Relaxed structures from a DFT study of interstitial O near the interface of SiO2 on Si0.75Ge0.25(110) strained to Si

They can include metastable forms and reference structures, such as a clean host or a free molecule. Learned potentials proposed many of the starting structures, and made any amorphous part.

A periodic cell (Ge24H6O74Si128, charge -2), relaxed in r2SCAN:
232
Lattice="10.8886 0 0 0 11.5491 0 -0.1192 0.8476 31.2664" pbc="T T T"
Si 1.509 4.137 0.545
Si 1.51 0.37 0.621
Si 7.953 2.206 0.62
Si 7.984 6.124 0.621
Si 1.472 7.949 0.646
Si 2.864 6.08 0.671
Si 2.742 9.928 0.701
Si 6.644 0.264 0.838
Si 2.913 2.252 0.771
Si 6.703 4.18 0.826
Si 6.728 8.08 0.843
Si 8.087 9.984 0.799
Si 9.509 2.234 2.444
Si 0.031 4.153 2.449
Si 0.021 0.337 2.496
Si 9.51 6.058 2.454
Ge 0.028 7.987 2.56
Si 9.555 9.963 2.604
Si 4.041 6.08 2.7
Si 4.008 9.945 2.685
Si 5.366 0.285 2.769
Si 4.062 2.217 2.78
Ge 5.422 4.157 2.799
Ge 5.409 8.03 2.791
Si 1.252 0.297 4.53
Si 8.177 2.206 4.454
Si 1.298 4.182 4.481
Si 8.214 6.062 4.483
Si 6.797 0.309 4.608
Ge 2.629 2.221 4.638
Si 2.683 6.065 4.593
Si 1.318 7.961 4.597
Ge 2.659 9.925 4.627
Ge 8.195 9.92 4.585
Si 6.875 4.143 4.651
Si 6.838 7.96 4.672
Si 9.507 6.089 6.449
Si -0.024 0.237 6.498
Ge 9.481 2.165 6.473
Ge -0.009 4.147 6.485
Si 5.485 4.134 6.547
Si 4.094 6.033 6.495
Si -0.014 7.974 6.522
Si 5.471 0.246 6.553
Ge 4.09 2.201 6.589
Si 5.439 7.96 6.562
Si 4.092 9.893 6.561
Si 9.524 9.884 6.561
Ge 8.129 6.031 8.405
Si 1.346 7.965 8.442
Ge 1.345 0.234 8.471
Si 6.804 0.239 8.484
Si 2.705 2.183 8.526
Si 8.14 2.157 8.463
Si 1.34 4.071 8.476
Si 6.79 4.067 8.482
Ge 2.721 6.011 8.459
Si 6.754 7.978 8.512
Si 2.741 9.843 8.492
Si 8.151 9.867 8.464
Si 9.492 2.142 10.396
Si -0.005 4.031 10.403
Ge 5.427 4.053 10.439
Si 4.094 6.017 10.408
Ge 9.548 6.011 10.385
Si 0.021 7.967 10.381
Si 9.515 9.851 10.374
Si -0.034 11.768 10.436
Ge 5.417 11.764 10.437
Si 4.014 2.141 10.457
Si 5.423 7.929 10.46
Si 4.044 9.819 10.459
Si 8.128 2.12 12.326
Si 1.332 4.014 12.338
Ge 2.691 5.969 12.321
Si 1.353 7.937 12.316
Ge 8.142 9.823 12.33
Si 2.69 2.087 12.386
Si 6.76 4.013 12.414
Ge 8.114 5.977 12.356
Si 6.723 7.919 12.423
Si 2.728 9.834 12.412
Si 1.343 11.728 12.363
Si 6.77 11.766 12.41
Si -0.004 7.884 14.206
Si 4.049 2.017 14.318
Ge 9.532 2.123 14.258
Si 5.374 3.944 14.327
Si 0.001 4.069 14.272
Ge 4.059 5.968 14.345
Si 9.524 5.976 14.259
Si 9.491 9.731 14.27
Si 5.397 7.931 14.387
Si 4.038 9.844 14.408
Ge -0.002 11.662 14.358
Si 5.499 11.701 14.404
Ge 8.016 5.842 16.11
Si 2.689 2.068 16.243
Si 6.702 3.89 16.244
Si 1.415 4.035 16.158
Ge 8.254 2.039 16.301
Si 2.648 5.999 16.271
Si 6.707 7.856 16.344
Ge 1.218 7.969 16.269
Si 8.344 9.529 16.274
Si 6.984 11.563 16.281
Si 2.682 9.871 16.381
Si 1.244 11.738 16.417
Si 10.018 8.146 17.524
Si 9.442 5.898 17.974
Si 4.095 2.11 18.123
Si 0.153 4.165 18.086
Si 5.522 11.792 18.084
Si 5.385 4.058 18.197
Si 3.991 5.978 18.191
Si 9.684 2.236 18.253
Si 5.301 7.903 18.324
Si 4.107 9.976 18.296
Si 0.011 11.69 18.512
Si 9.766 9.667 19.21
O 8.523 5.498 19.301
H 3.256 2.002 19.357
O 8.591 2.732 19.403
O 8.227 10.189 19.424
O 0.997 4.387 19.515
O 6.325 4.063 19.575
O 3.076 6.024 19.574
O 6.243 11.842 19.586
O 1.181 11.682 19.699
O 6.048 7.695 19.817
O 3.506 10.48 19.779
Si 7.908 4.119 19.889
Si 1.811 5.475 20.397
Si 7.248 10.941 20.45
Si 2.139 10.742 20.601
O 10.06 8.906 20.666
O 0.835 6.715 20.785
O 1.674 9.225 20.908
Si 0.49 8.215 21.322
Si 6.018 8.253 21.32
O 6.525 9.79 21.337
O 8.221 4.171 21.459
O 7.994 11.945 21.486
O 2.371 4.751 21.745
O 4.542 8.289 22.015
O 2.175 11.506 22.028
O 6.894 7.292 22.318
O 3.026 2.29 22.59
O 4.882 4.142 22.563
Si 3.276 3.883 22.74
H 0.324 8.14 22.775
Si 8.69 4.683 22.89
O 9.132 6.255 22.938
Si 7.628 0.937 22.962
O 6.525 2.114 22.953
Si 2.109 1.095 23.17
O 9.95 3.824 23.416
Si 8.052 7.359 23.457
O 0.662 1.724 23.574
Si 6.029 3.529 23.55
Si 4.4 8.444 23.617
O 8.366 8.956 23.631
O 8.97 1.405 23.706
O 7.338 4.461 23.784
O 6.975 11.279 23.791
O 3.176 9.404 24.02
Si 10.182 2.377 24.118
O 4.084 6.967 24.226
O 2.893 4.208 24.295
O 5.777 9.032 24.252
Si 7.191 9.813 24.388
O 2.689 11.941 24.525
H 0.372 9.375 24.854
O 0.783 10.242 24.876
O 5.308 3.373 25.005
O 7.823 6.922 25.023
Si 2.387 10.419 25.011
Si 3.879 3.906 25.555
O 10.111 2.607 25.732
Si 3.594 6.786 25.761
O 1.987 7.013 25.85
O 7.581 10.012 25.947
O 10.28 7.236 26.11
O 9.073 4.955 26.306
O 4.018 5.33 26.328
Si 8.802 6.55 26.262
H 6.66 0.791 26.483
O 3.255 2.777 26.507
O 2.867 10.149 26.541
O 4.34 7.944 26.588
Si 9.464 3.506 26.917
Si 0.789 7.107 26.928
Si 6.771 10.973 26.989
O 5.316 10.348 27.206
Si 4.062 9.368 27.306
O 8.132 2.865 27.592
O 8.124 7.11 27.611
O 1.382 1.385 27.778
Si 2.655 2.361 27.938
O 0.845 5.843 27.904
O 1.018 8.39 27.866
O 10.487 3.645 28.168
O 7.498 10.963 28.429
O 9.881 12.106 28.54
O 2.177 3.714 28.696
O 9.697 9.504 28.689
O 3.751 1.562 28.82
Si 0.783 4.527 28.82
O 7.388 5.016 28.884
O 3.851 8.961 28.859
O 5.938 2.904 29.047
Si 7.462 3.417 28.968
Si 7.42 6.615 28.977
Si 0.555 12.2 28.957
O 5.911 7.207 29.054
Si 0.37 9.258 29.051
O 1.127 10.69 29.11
Si 8.949 10.888 29.086
Si 4.813 2.13 29.904
Si 4.767 8.046 29.85
O 8.32 2.971 30.277
O 8.317 7.044 30.266
O 0.685 1.404 30.382
O 0.536 4.902 30.369
O 0.494 8.575 30.503
O 3.784 7.028 30.634
O 8.875 10.966 30.687
O 5.533 0.967 30.759
H 3.559 10.793 30.82
O 4.004 3.117 30.893
O 5.531 9.048 30.853
H 5.615 5.075 30.968

A periodic cell (Ge24H6O74Si128), relaxed in r2SCAN:
232
Lattice="10.8886 0 0 0 11.5491 0 -0.1192 0.8476 31.2664" pbc="T T T"
Si 1.509 4.101 0.549
Si 1.507 0.337 0.621
Si 7.946 2.165 0.62
Si 7.975 6.083 0.629
Si 1.47 7.911 0.64
Si 2.862 6.043 0.672
Si 2.735 9.891 0.701
Si 6.639 0.221 0.836
Si 2.912 2.215 0.775
Si 6.695 4.137 0.83
Si 6.725 8.042 0.843
Si 8.086 9.945 0.798
Si 0.016 0.295 2.505
Si 9.503 2.19 2.45
Si 0.026 4.109 2.459
Si 9.506 6.014 2.458
Ge 0.023 7.943 2.556
Si 9.549 9.917 2.612
Si 4.038 6.038 2.702
Si 4 9.899 2.689
Si 5.36 0.241 2.773
Si 4.058 2.174 2.787
Ge 5.415 4.114 2.804
Ge 5.404 7.987 2.79
Si 1.252 0.249 4.542
Si 8.17 2.171 4.462
Si 1.296 4.136 4.489
Si 8.21 6.021 4.486
Si 6.793 0.268 4.612
Ge 2.627 2.177 4.645
Si 2.679 6.023 4.595
Si 1.312 7.921 4.59
Ge 2.658 9.88 4.632
Ge 8.192 9.882 4.589
Si 6.867 4.106 4.654
Si 6.833 7.923 4.666
Si -0.026 0.21 6.508
Ge 9.479 2.134 6.476
Ge -0.01 4.114 6.492
Si 4.091 6.004 6.498
Si 9.509 6.052 6.455
Si -0.014 7.944 6.524
Si 5.469 0.223 6.56
Ge 4.086 2.171 6.593
Si 5.482 4.106 6.553
Si 5.444 7.933 6.567
Si 4.092 9.864 6.562
Si 9.524 9.855 6.559
Ge 8.141 6.008 8.415
Si 1.351 7.947 8.445
Si 8.144 2.139 8.468
Si 2.709 2.171 8.534
Si 6.792 4.048 8.488
Si 1.341 4.056 8.48
Ge 2.726 5.997 8.467
Si 6.764 7.954 8.517
Si 2.746 9.83 8.501
Si 8.158 9.848 8.471
Ge 1.349 11.771 8.48
Si 6.806 11.767 8.49
Si 9.492 2.128 10.41
Si 0.009 4.014 10.422
Si 4.103 6.012 10.413
Ge 9.558 5.994 10.393
Si 0.032 7.957 10.389
Si 9.524 9.837 10.379
Si 4.021 2.136 10.468
Ge 5.435 4.053 10.453
Si 5.435 7.926 10.464
Si 4.052 9.811 10.467
Si -0.028 11.759 10.454
Ge 5.422 11.761 10.45
Si 8.136 2.131 12.349
Ge 2.712 5.969 12.334
Si 1.372 7.934 12.321
Ge 8.145 9.835 12.323
Si 2.724 2.078 12.423
Si 1.362 4.007 12.36
Si 6.764 4.024 12.434
Ge 8.125 5.984 12.365
Si 6.733 7.925 12.425
Si 2.74 9.839 12.427
Si 1.353 11.725 12.385
Si 6.778 11.773 12.423
Si 0.017 7.903 14.207
Ge 9.553 2.151 14.266
Si 0.03 4.09 14.287
Si 9.548 5.993 14.258
Si 9.509 9.75 14.25
Si 4.08 2.03 14.371
Si 5.391 3.97 14.363
Ge 4.065 5.991 14.364
Si 5.402 7.948 14.386
Si 4.047 9.862 14.428
Ge 0.011 11.69 14.378
Si 5.546 11.694 14.44
Ge 8.045 5.875 16.109
Si 1.43 4.079 16.18
Si 8.338 9.508 16.247
Si 2.704 2.108 16.285
Ge 8.301 2.074 16.323
Si 6.737 3.922 16.273
Si 2.652 6.046 16.297
Si 6.693 7.854 16.347
Ge 1.214 8.014 16.285
Si 7.058 11.581 16.341
Si 2.691 9.907 16.415
Si 1.259 11.776 16.443
Si 10.039 8.247 17.581
Si 9.448 5.977 17.984
Si 4.141 2.143 18.144
Si 0.173 4.245 18.112
Si 5.563 11.813 18.12
Si 5.409 4.107 18.225
Si 3.998 6.016 18.217
Si 9.706 2.312 18.29
Si 4.136 10.005 18.323
Si 5.321 7.929 18.359
Si 0.06 11.771 18.577
O 8.526 5.57 19.296
Si 9.796 9.749 19.285
H 3.333 2.015 19.392
O 8.582 2.805 19.396
O 8.252 10.263 19.42
O 1.016 4.447 19.532
O 6.335 4.14 19.603
O 3.093 6.067 19.597
O 6.254 11.877 19.623
O 1.267 11.774 19.706
O 6.066 7.717 19.837
O 3.559 10.529 19.8
Si 7.92 4.194 19.915
Si 1.831 5.522 20.437
Si 7.268 10.976 20.485
Si 2.185 10.79 20.617
O 10.071 8.958 20.713
O 0.85 6.765 20.801
O 1.679 9.274 20.831
Si 0.525 8.269 21.344
O 6.56 9.804 21.342
Si 6.04 8.27 21.352
O 8.269 4.237 21.468
O 8.023 11.972 21.511
O 2.389 4.783 21.767
O 4.561 8.316 22.032
O 2.197 11.513 22.056
O 6.921 7.309 22.335
O 3.033 2.308 22.585
O 4.895 4.157 22.577
Si 3.29 3.898 22.76
H 0.408 8.221 22.8
Si 8.716 4.712 22.922
Si 7.646 0.957 22.993
O 6.548 2.138 22.958
O 9.16 6.284 22.979
Si 2.129 1.114 23.194
O 9.966 3.836 23.436
Si 8.067 7.38 23.493
O 0.678 1.736 23.583
Si 6.044 3.546 23.566
Si 4.409 8.461 23.641
O 8.988 1.417 23.734
O 8.376 8.976 23.665
O 7.351 4.483 23.79
O 6.982 11.295 23.804
O 3.183 9.422 24.037
Si 10.202 2.388 24.139
O 4.091 6.978 24.233
O 2.905 4.206 24.314
O 5.788 9.047 24.269
Si 7.198 9.834 24.418
O 2.713 11.96 24.543
O 0.793 10.284 24.887
O 5.323 3.377 25.018
H 0.353 9.437 24.989
Si 2.398 10.438 25.033
O 7.823 6.931 25.05
Si 3.894 3.907 25.575
O 10.138 2.611 25.752
Si 3.603 6.785 25.769
O 1.994 6.999 25.858
O 7.578 10.037 25.977
O 10.286 7.22 26.129
O 9.066 4.944 26.317
O 4.036 5.333 26.34
Si 8.806 6.54 26.281
H 6.635 0.802 26.534
O 3.269 2.779 26.528
O 4.344 7.947 26.595
O 2.871 10.153 26.562
Si 9.469 3.499 26.93
Si 0.799 7.091 26.938
Si 6.76 10.981 27.028
Si 4.059 9.361 27.327
O 5.314 10.341 27.255
O 8.141 2.845 27.6
O 8.132 7.091 27.637
O 1.383 1.373 27.788
Si 2.657 2.349 27.948
O 0.863 5.835 27.927
O 1.025 8.383 27.867
O 10.483 3.642 28.188
O 7.494 10.961 28.467
O 9.882 12.091 28.555
O 2.177 3.693 28.724
O 9.697 9.488 28.697
O 3.746 1.538 28.833
Si 0.787 4.514 28.832
O 7.387 4.986 28.911
O 3.839 8.93 28.876
Si 7.468 3.386 28.975
Si 7.421 6.585 28.99
Si 0.557 12.183 28.961
O 5.946 2.866 29.067
O 5.912 7.176 29.072
Si 0.371 9.241 29.052
O 1.127 10.673 29.13
Si 8.953 10.872 29.099
Si 4.814 2.094 29.911
Si 4.761 8.013 29.854
O 8.324 2.936 30.29
O 8.316 7.008 30.287
O 0.682 1.382 30.394
O 0.533 4.881 30.386
O 0.493 8.547 30.503
O 3.784 6.989 30.646
O 8.895 10.937 30.708
O 5.524 0.923 30.769
H 3.566 10.758 30.832
O 4.013 3.076 30.917
O 5.518 9.013 30.871
H 5.601 5.038 30.98

A periodic cell (Ge24H6O74Si128, charge -1, net moment 1 μB), relaxed in r2SCAN:
232
Lattice="10.8886 0 0 0 11.5491 0 -0.1192 0.8476 31.2664" pbc="T T T"
Si 1.484 0.318 0.635
Si 7.923 2.15 0.644
Si 1.494 4.089 0.554
Si 7.955 6.067 0.645
Si 2.848 6.029 0.699
Si 1.452 7.894 0.658
Si 2.716 9.876 0.716
Si 2.891 2.199 0.783
Si 6.671 4.124 0.849
Si 8.063 9.927 0.82
Si 6.618 0.206 0.86
Si 6.702 8.026 0.856
Si -0.008 0.296 2.516
Si 9.48 2.193 2.465
Si 0.002 4.11 2.459
Si 9.482 6.017 2.476
Ge 0 7.946 2.574
Si 9.525 9.919 2.633
Si 4.014 6.041 2.728
Si 3.975 9.899 2.703
Si 5.335 0.241 2.791
Si 4.031 2.175 2.798
Ge 5.389 4.115 2.823
Ge 5.381 7.989 2.803
Si 8.148 2.186 4.477
Si 1.266 4.156 4.498
Si 8.185 6.04 4.51
Si 1.222 0.266 4.552
Si 6.77 0.285 4.628
Si 2.65 6.04 4.618
Si 1.278 7.933 4.618
Ge 2.626 9.893 4.645
Ge 8.169 9.897 4.616
Ge 2.596 2.194 4.656
Si 6.844 4.123 4.674
Si 6.806 7.939 4.684
Si 10.836 0.24 6.523
Ge 9.454 2.169 6.495
Ge 10.854 4.151 6.507
Si 4.066 6.04 6.513
Si 9.477 6.085 6.477
Si 5.44 0.253 6.573
Ge 4.062 2.209 6.604
Si 5.456 4.145 6.571
Si 5.415 7.967 6.581
Si 10.847 7.973 6.558
Si 4.064 9.896 6.577
Si 9.499 9.886 6.596
Ge 8.105 6.064 8.439
Ge 1.327 0.271 8.488
Si 6.773 0.266 8.502
Si 2.688 2.224 8.548
Si 8.109 2.191 8.483
Si 1.317 4.108 8.489
Si 6.757 4.104 8.507
Ge 2.699 6.053 8.484
Si 1.319 8.005 8.488
Si 6.73 8.015 8.534
Si 2.724 9.879 8.516
Si 8.132 9.901 8.512
Si 9.474 2.192 10.405
Si -0.028 4.087 10.42
Si 4.064 6.095 10.443
Ge 9.536 6.07 10.416
Si 0.002 8.03 10.447
Si 9.5 9.91 10.424
Si 3.997 2.206 10.483
Ge 5.4 4.128 10.476
Si 5.414 7.995 10.489
Si 4.018 9.869 10.482
Ge 5.389 11.82 10.458
Si 10.843 11.827 10.457
Si 8.12 2.2 12.337
Si 2.67 2.194 12.42
Si 1.307 4.108 12.359
Si 6.768 4.106 12.435
Ge 2.655 6.077 12.355
Ge 8.124 6.064 12.4
Si 1.287 8.03 12.417
Si 6.728 7.998 12.44
Si 2.695 9.903 12.442
Ge 8.143 9.912 12.399
Si 1.33 11.814 12.385
Si 6.755 11.85 12.419
Si 4.045 2.194 14.341
Ge 9.507 2.231 14.271
Si -0.004 4.162 14.302
Ge 4.068 6.082 14.33
Si 9.527 6.074 14.315
Si 5.401 11.833 14.348
Si 5.403 4.103 14.353
Si -0.046 8.004 14.363
Si 5.408 8.038 14.395
Si 4.022 9.927 14.421
Si 9.471 9.883 14.387
Ge 0.013 11.792 14.389
Si 1.407 4.121 16.183
Ge 8.091 6.061 16.215
Si 2.775 2.211 16.314
Ge 8.135 2.222 16.253
Si 6.698 4.129 16.3
Si 2.674 6.066 16.254
Si 8.07 9.897 16.275
Si 6.747 11.823 16.271
Ge 1.293 8.017 16.373
Si 6.688 8.007 16.381
Si 2.74 9.94 16.433
Si 1.388 11.864 16.359
Si 0.131 4.245 18.099
Si 9.499 6.012 18.103
Si 9.439 2.557 18.209
Si 3.946 6.05 18.192
Si 9.409 9.867 18.175
Si 5.475 11.823 18.239
Si 4.125 2.207 18.266
Si 5.365 4.203 18.269
Si 10.72 7.959 18.31
Si 0.105 11.542 18.303
Si 5.313 7.934 18.358
Si 4.08 9.963 18.431
O 10.107 1.239 18.871
O 8.301 3.035 19.267
H 3.204 2.157 19.442
O 8.531 5.727 19.421
O 1.046 4.275 19.494
O 3.012 6.051 19.558
O 8.548 10.088 19.574
O 1.074 11.19 19.555
O 6.479 11.762 19.552
O 6.207 4.442 19.688
O 6.113 7.662 19.8
O 3.383 10.158 19.94
Si 7.794 4.393 19.969
Si 1.89 5.292 20.433
Si 7.456 10.862 20.467
Si 0.338 7.871 20.603
Si 1.965 10.46 20.671
O 0.921 6.42 21.069
O 1.312 9.059 21.151
H 9.92 8.039 21.271
Si 6.139 8.189 21.32
O 6.659 9.721 21.302
O 8.197 4.245 21.503
O 8.123 11.872 21.541
O 2.563 4.467 21.638
O 4.67 8.19 22.018
O 1.977 11.399 21.986
O 7.043 7.224 22.288
O 3.129 2.061 22.582
O 4.992 3.946 22.589
Si 3.396 3.653 22.726
Si 7.733 0.805 23.03
O 6.665 2.008 23.037
Si 8.725 4.611 22.963
O 9.221 6.158 23.08
Si 2.112 0.95 23.166
O 9.953 3.665 23.387
Si 8.128 7.284 23.508
O 0.733 1.669 23.631
Si 6.116 3.398 23.633
Si 4.484 8.317 23.619
O 8.455 8.878 23.682
O 9.072 1.209 23.817
O 7.017 11.149 23.801
O 7.393 4.366 23.876
O 3.259 9.29 23.979
H 0.439 9.537 24.149
Si 10.229 2.271 24.17
O 4.13 6.849 24.226
O 2.955 4.027 24.25
O 5.858 8.891 24.272
Si 7.252 9.703 24.439
O 2.695 11.759 24.487
O 0.837 9.886 24.948
Si 2.418 10.237 24.989
O 5.351 3.248 25.063
O 7.807 6.866 25.061
Si 3.897 3.779 25.557
O 10.143 2.562 25.77
Si 3.602 6.681 25.754
O 2.002 6.938 25.837
O 7.615 9.929 25.996
O 10.272 7.145 26.127
O 9.046 4.881 26.33
O 3.998 5.213 26.31
Si 8.796 6.479 26.294
O 3.248 2.666 26.511
O 2.883 10.027 26.526
H 6.653 12.245 26.508
O 4.358 7.826 26.595
Si 0.797 7.054 26.909
Si 9.464 3.446 26.95
Si 6.773 10.881 27.021
O 5.325 10.233 27.213
Si 4.072 9.252 27.306
O 8.137 2.789 27.623
O 8.121 7.04 27.647
O 1.362 1.316 27.797
Si 2.642 2.284 27.948
O 0.877 5.783 27.888
O 1.015 8.323 27.872
O 10.479 3.602 28.202
O 7.48 10.885 28.472
O 9.862 12.034 28.566
O 2.177 3.645 28.699
O 9.686 9.431 28.719
O 3.734 1.488 28.843
Si 0.796 4.482 28.818
O 7.38 4.942 28.917
O 3.84 8.866 28.862
Si 7.454 3.343 28.991
Si 7.414 6.541 29.005
Si 0.537 12.13 28.974
O 5.928 2.83 29.069
O 5.904 7.128 29.09
Si 0.365 9.186 29.055
O 1.115 10.622 29.13
Si 8.938 10.813 29.116
Si 4.795 2.063 29.921
Si 4.755 7.973 29.868
O 8.302 2.902 30.311
O 8.305 6.973 30.3
O 0.665 1.34 30.399
O 0.553 4.87 30.368
O 0.493 8.505 30.512
O 3.773 6.966 30.671
O 8.867 10.899 30.721
O 5.51 0.902 30.786
H 3.538 10.74 30.838
O 3.986 3.051 30.913
O 5.51 8.993 30.866
H 5.583 5.019 30.992

A periodic cell (Ge24H6O74Si128), relaxed in r2SCAN:
232
Lattice="10.8886 0 0 0 11.5491 0 -0.1192 0.8476 31.2664" pbc="T T T"
Si 1.5 4.093 0.547
Si 1.489 0.323 0.63
Si 7.928 2.154 0.639
Si 7.959 6.074 0.641
Si 2.852 6.033 0.693
Si 1.457 7.898 0.654
Si 2.719 9.88 0.713
Si 2.896 2.204 0.778
Si 6.678 4.129 0.844
Si 8.068 9.932 0.814
Si 6.623 0.211 0.857
Si 6.706 8.032 0.851
Si -0.003 0.302 2.516
Si 9.486 2.2 2.464
Si 0.01 4.117 2.459
Si 9.487 6.023 2.473
Ge 0.006 7.951 2.574
Si 9.53 9.924 2.631
Si 4.02 6.046 2.724
Si 3.979 9.904 2.704
Si 5.34 0.247 2.789
Si 4.037 2.181 2.796
Ge 5.396 4.121 2.818
Ge 5.386 7.994 2.801
Si 8.15 2.193 4.475
Si 1.273 4.158 4.496
Si 8.19 6.043 4.503
Si 1.228 0.27 4.554
Si 6.773 0.289 4.626
Si 2.656 6.046 4.612
Si 1.286 7.943 4.617
Ge 2.633 9.901 4.646
Ge 8.174 9.904 4.612
Ge 2.603 2.199 4.654
Si 6.845 4.128 4.67
Si 6.813 7.946 4.68
Si 10.839 0.246 6.522
Ge 9.453 2.17 6.49
Ge 10.855 4.151 6.502
Si 4.066 6.043 6.515
Si 9.483 6.088 6.477
Si 5.443 0.258 6.569
Ge 4.061 2.209 6.604
Si 5.456 4.145 6.567
Si 5.42 7.972 6.579
Si 10.849 7.98 6.559
Si 4.066 9.899 6.576
Si 9.499 9.891 6.591
Ge 8.109 6.064 8.436
Ge 1.329 0.27 8.488
Si 6.773 0.268 8.501
Si 2.687 2.223 8.547
Si 8.109 2.191 8.478
Si 1.319 4.109 8.49
Si 6.758 4.104 8.508
Ge 2.701 6.052 8.483
Si 1.321 7.998 8.489
Si 6.733 8.008 8.535
Si 2.722 9.876 8.517
Si 8.13 9.901 8.508
Si 9.469 2.19 10.406
Si -0.029 4.087 10.419
Si 4.06 6.088 10.44
Ge 9.528 6.064 10.412
Si -0.003 8.026 10.444
Si 9.493 9.907 10.427
Si 3.995 2.205 10.485
Ge 5.402 4.128 10.478
Si 5.413 7.991 10.489
Si 4.017 9.867 10.49
Ge 5.387 11.819 10.457
Si 10.839 11.824 10.457
Si 8.116 2.196 12.337
Si 2.666 2.19 12.421
Si 1.303 4.101 12.361
Si 6.765 4.101 12.438
Ge 2.649 6.071 12.353
Ge 8.121 6.058 12.399
Si 1.286 8.028 12.421
Si 6.729 7.995 12.444
Si 2.689 9.905 12.445
Ge 8.14 9.91 12.401
Si 1.324 11.811 12.386
Si 6.751 11.843 12.417
Si 4.038 2.187 14.341
Ge 9.496 2.224 14.273
Si -0.01 4.153 14.304
Ge 4.062 6.075 14.331
Si 9.52 6.067 14.322
Si 5.397 11.829 14.345
Si 5.397 4.096 14.355
Si -0.05 7.995 14.37
Si 5.405 8.028 14.398
Si 4.021 9.918 14.419
Si 9.467 9.876 14.388
Ge 0.005 11.79 14.386
Si 1.402 4.114 16.186
Ge 8.082 6.05 16.217
Si 2.771 2.204 16.314
Ge 8.128 2.216 16.256
Si 6.687 4.12 16.307
Si 2.671 6.059 16.252
Si 8.064 9.89 16.275
Si 6.743 11.819 16.27
Ge 1.288 8.006 16.376
Si 6.682 7.998 16.383
Si 2.731 9.932 16.432
Si 1.382 11.859 16.357
Si 0.127 4.239 18.104
Si 9.493 6.005 18.104
Si 9.434 2.55 18.215
Si 3.941 6.042 18.195
Si 9.402 9.864 18.177
Si 5.472 11.818 18.242
Si 4.118 2.198 18.271
Si 5.358 4.195 18.282
Si 10.709 7.954 18.31
Si 0.099 11.537 18.305
Si 5.308 7.926 18.366
Si 4.08 9.957 18.433
O 10.105 1.234 18.875
O 8.289 3.032 19.26
H 3.188 2.144 19.439
O 8.518 5.723 19.414
O 1.043 4.267 19.492
O 2.991 6.055 19.546
O 1.078 11.178 19.543
O 6.481 11.761 19.545
O 8.541 10.085 19.57
O 6.201 4.436 19.694
O 6.11 7.658 19.801
O 3.379 10.15 19.934
Si 7.79 4.388 19.975
Si 1.883 5.287 20.435
Si 7.453 10.862 20.47
Si 0.333 7.867 20.608
Si 1.963 10.456 20.672
O 0.907 6.412 21.064
O 1.312 9.053 21.144
H 9.912 8.044 21.265
Si 6.136 8.187 21.325
O 6.651 9.721 21.296
O 8.21 4.241 21.501
O 8.121 11.873 21.538
O 2.567 4.468 21.633
O 4.665 8.188 22.018
O 1.976 11.4 21.978
O 7.044 7.224 22.286
O 3.128 2.061 22.575
O 4.992 3.947 22.586
Si 3.397 3.652 22.727
Si 7.733 0.808 23.03
O 6.666 2.011 23.03
Si 8.729 4.613 22.966
O 9.221 6.161 23.075
Si 2.112 0.951 23.163
O 9.957 3.668 23.391
Si 8.129 7.286 23.508
O 0.733 1.669 23.626
Si 6.117 3.4 23.631
Si 4.481 8.317 23.621
O 8.452 8.88 23.679
O 9.072 1.213 23.814
O 7.016 11.15 23.797
O 7.393 4.369 23.871
O 3.253 9.287 23.978
Si 10.231 2.271 24.17
O 2.956 4.026 24.249
O 4.132 6.849 24.227
H 0.429 9.531 24.168
O 5.856 8.894 24.268
Si 7.25 9.706 24.438
O 2.696 11.757 24.481
O 0.834 9.892 24.958
Si 2.415 10.237 24.99
O 5.353 3.248 25.061
O 7.811 6.867 25.062
Si 3.899 3.781 25.556
O 10.148 2.56 25.77
Si 3.606 6.682 25.756
O 2.006 6.943 25.84
O 7.612 9.932 25.996
O 10.277 7.148 26.128
O 9.05 4.882 26.329
O 3.999 5.213 26.311
Si 8.802 6.481 26.292
O 3.251 2.669 26.513
O 2.886 10.03 26.526
H 6.649 12.249 26.509
O 4.363 7.827 26.598
Si 9.469 3.447 26.947
Si 0.801 7.058 26.911
Si 6.772 10.885 27.021
O 5.327 10.235 27.222
Si 4.074 9.254 27.305
O 8.142 2.792 27.623
O 8.127 7.041 27.647
O 1.367 1.317 27.801
Si 2.646 2.287 27.949
O 0.881 5.787 27.892
O 1.019 8.324 27.879
O 10.482 3.604 28.203
O 7.481 10.892 28.474
O 9.865 12.038 28.566
O 2.18 3.645 28.707
O 9.687 9.434 28.721
O 3.737 1.493 28.848
Si 0.799 4.484 28.815
O 7.388 4.945 28.931
O 3.84 8.867 28.864
Si 7.462 3.346 28.989
Si 7.423 6.545 29.004
Si 0.54 12.132 28.974
O 5.937 2.833 29.076
O 5.913 7.133 29.097
Si 0.365 9.189 29.056
O 1.116 10.625 29.14
Si 8.94 10.818 29.112
Si 4.801 2.068 29.92
Si 4.76 7.978 29.865
O 8.311 2.904 30.313
O 8.313 6.979 30.302
O 0.662 1.343 30.403
O 0.553 4.871 30.369
O 0.488 8.511 30.519
O 3.782 6.969 30.675
O 8.873 10.905 30.721
O 5.511 0.905 30.791
H 3.55 10.746 30.845
O 3.997 3.056 30.92
O 5.508 8.998 30.871
H 5.584 5.025 30.994
